Relaxed surfaces of Li2TaO3 (Immm)

Miller indices refer to the conventional cell with roughly a = 2.9 Å, b = 4.0 Å, c = 9.7 Å. A slab's termination, or an adsorbate's site, needn't be the most stable one. Unless it was free, the lattice is the bulk crystal's, which may come from another functional.

A (105) slab with N added as an adsorbate (Li20NO30Ta10), relaxed in RPBE with the first 34 atoms held:
61
Lattice="8.0975 0 0 -2.0244 8.7909 0 0 0 22.8613" pbc="T T F"
Li 0 2.149 6.533
Li 4.049 2.149 6.533
O 2.024 2.177 6.598
O 6.073 2.177 6.598
O 0 4.13 7.008
O 4.049 4.13 7.008
Ta 2.024 4.158 7.1
Ta 6.073 4.158 7.1
O 2.024 6.056 7.326
O 6.073 6.056 7.326
Li 0 6.296 7.543
Li 4.049 6.296 7.543
Li 2.024 7.964 7.904
Li 6.073 7.964 7.904
O 0 8.22 7.988
O 4.049 8.22 7.988
O 0 1.473 8.533
O 4.049 1.473 8.533
Ta 2.024 1.351 8.599
Ta 6.073 1.351 8.599
O 2.024 3.59 9.024
O 6.073 3.59 9.024
Li 0 3.762 9.281
Li 4.049 3.762 9.281
Li 2.024 5.637 9.454
Li 6.073 5.637 9.454
O 0 5.809 9.71
O 4.049 5.809 9.71
Ta 0 7.883 10.181
O 2.024 7.883 10.181
Ta 4.049 7.883 10.181
O 6.073 7.883 10.181
O 2.024 1.166 10.651
O 6.073 1.166 10.651
Li 4.047 1.156 10.852
Li 0.001 1.364 11.116
Li 6.176 3.147 11.206
Li 1.918 3.152 11.205
O -0.002 3.475 11.298
O 4.039 3.323 11.359
O 2.041 5.426 11.712
Ta 0.031 5.418 11.794
O 6.058 5.423 11.767
Ta 4.033 5.598 11.801
O 0.013 7.422 12.322
O 4.029 7.484 12.364
Li 1.986 7.747 12.575
Li 6.114 7.793 12.571
Li 1.985 0.645 12.889
Li 6.111 0.68 12.949
O 4.06 0.872 12.944
O -0.003 0.829 13.075
Ta 4.005 2.777 13.195
O 2.098 2.712 13.447
O 5.981 2.744 13.526
O -0.084 4.804 13.728
O 4.129 4.769 13.653
Li 6.051 4.699 13.779
Ta 0.025 2.665 13.874
N 0.116 2.697 15.648
Li 0.393 4.576 15.637

A (105) slab with N added as an adsorbate (Li20NO30Ta10), relaxed in RPBE with the first 34 atoms held:
61
Lattice="8.0975 0 0 -2.0244 8.7909 0 0 0 22.8613" pbc="T T F"
Li 0 2.149 6.533
Li 4.049 2.149 6.533
O 2.024 2.177 6.598
O 6.073 2.177 6.598
O 0 4.13 7.008
O 4.049 4.13 7.008
Ta 2.024 4.158 7.1
Ta 6.073 4.158 7.1
O 2.024 6.056 7.326
O 6.073 6.056 7.326
Li 0 6.296 7.543
Li 4.049 6.296 7.543
Li 2.024 7.964 7.904
Li 6.073 7.964 7.904
O 0 8.22 7.988
O 4.049 8.22 7.988
O 0 1.473 8.533
O 4.049 1.473 8.533
Ta 2.024 1.351 8.599
Ta 6.073 1.351 8.599
O 2.024 3.59 9.024
O 6.073 3.59 9.024
Li 0 3.762 9.281
Li 4.049 3.762 9.281
Li 2.024 5.637 9.454
Li 6.073 5.637 9.454
O 0 5.809 9.71
O 4.049 5.809 9.71
Ta 0 7.883 10.181
O 2.024 7.883 10.181
Ta 4.049 7.883 10.181
O 6.073 7.883 10.181
O 2.024 1.166 10.651
O 6.073 1.166 10.651
Li 2.028 3.212 11.011
Li 6.071 3.18 11.012
Li 4.102 1.513 11.143
Li -0.063 1.517 11.18
O -0.099 3.515 11.233
O 4.161 3.508 11.248
Ta -0.015 5.409 11.744
Ta 4.062 5.419 11.775
O 2.011 5.472 11.818
O 6.082 5.474 11.945
O 0 7.445 12.334
O 4.049 7.431 12.342
Li 2.088 7.842 12.418
Li 6.03 7.712 12.572
Li 2.085 0.574 12.668
O 2.061 2.801 12.799
O 3.998 0.964 13.108
O 0.007 1.026 13.381
Li 6.04 0.94 13.514
O 3.927 4.655 13.714
O 0.101 4.523 13.848
Li 2.055 5.128 13.848
Ta 3.758 2.638 14.061
Ta 0.735 2.654 14.085
Li 6.064 4.428 14.054
O 5.592 2.636 14.576
N 2.221 2.49 15.295

A (105) slab with N added as an adsorbate (Li20NO30Ta10), relaxed in RPBE with the first 34 atoms held:
61
Lattice="8.0975 0 0 -2.0244 8.7909 0 0 0 22.8613" pbc="T T F"
Li 0 2.149 6.533
Li 4.049 2.149 6.533
O 2.024 2.177 6.598
O 6.073 2.177 6.598
O 0 4.13 7.008
O 4.049 4.13 7.008
Ta 2.024 4.158 7.1
Ta 6.073 4.158 7.1
O 2.024 6.056 7.326
O 6.073 6.056 7.326
Li 0 6.296 7.543
Li 4.049 6.296 7.543
Li 2.024 7.964 7.904
Li 6.073 7.964 7.904
O 0 8.22 7.988
O 4.049 8.22 7.988
O 0 1.473 8.533
O 4.049 1.473 8.533
Ta 2.024 1.351 8.599
Ta 6.073 1.351 8.599
O 2.024 3.59 9.024
O 6.073 3.59 9.024
Li 0 3.762 9.281
Li 4.049 3.762 9.281
Li 2.024 5.637 9.454
Li 6.073 5.637 9.454
O 0 5.809 9.71
O 4.049 5.809 9.71
Ta 0 7.883 10.181
O 2.024 7.883 10.181
Ta 4.049 7.883 10.181
O 6.073 7.883 10.181
O 2.024 1.166 10.651
O 6.073 1.166 10.651
Li 4.044 1.168 10.846
Li 1.925 3.132 11.126
Li 0.007 1.385 11.16
Li 6.178 3.14 11.172
O 0.004 3.472 11.225
O 4.043 3.323 11.403
Ta -0.002 5.355 11.817
O 2.045 5.413 11.808
O 6.055 5.402 11.799
Ta 4.052 5.596 11.804
O 0.011 7.389 12.297
O 4.036 7.484 12.366
Li 1.976 7.734 12.477
Li 6.126 7.775 12.563
Li 1.974 0.582 12.948
O 4.037 0.859 12.921
Li 6.134 0.611 13.022
O 0.013 0.807 13.055
Ta 4.046 2.735 13.24
O 5.958 2.745 13.635
O 2.148 2.761 13.673
O -0.001 4.72 13.694
O 4.057 4.788 13.707
Ta 0.011 2.565 14.031
Li 2.024 4.706 14.049
Li 6.082 4.689 14.075
N -0.024 2.292 15.746
